Relaxed surfaces of Ti2PTe2 (R-3m)

Miller indices refer to the conventional cell with roughly a = 3.6 Å, c = 28.4 Å. A slab's termination, or an adsorbate's site, needn't be the most stable one. Unless it was free, the lattice is the bulk crystal's, which may come from another functional.

A (0001) slab (2 P, 4 Te and 4 Ti atoms), relaxed in r2SCAN+rVV10:
10
Lattice="3.6372 0 0 -1.8186 3.1499 0 0 0 30.6145" pbc="T T F"
Te 0 0 7.329
Ti 1.819 1.05 9.143
P 0 2.1 10.464
Ti 0 0 11.789
Te 1.819 1.05 13.594
Te 0 2.1 17.021
Ti 0 0 18.826
P 1.819 1.05 20.151
Ti 0 2.1 21.472
Te 0 0 23.285
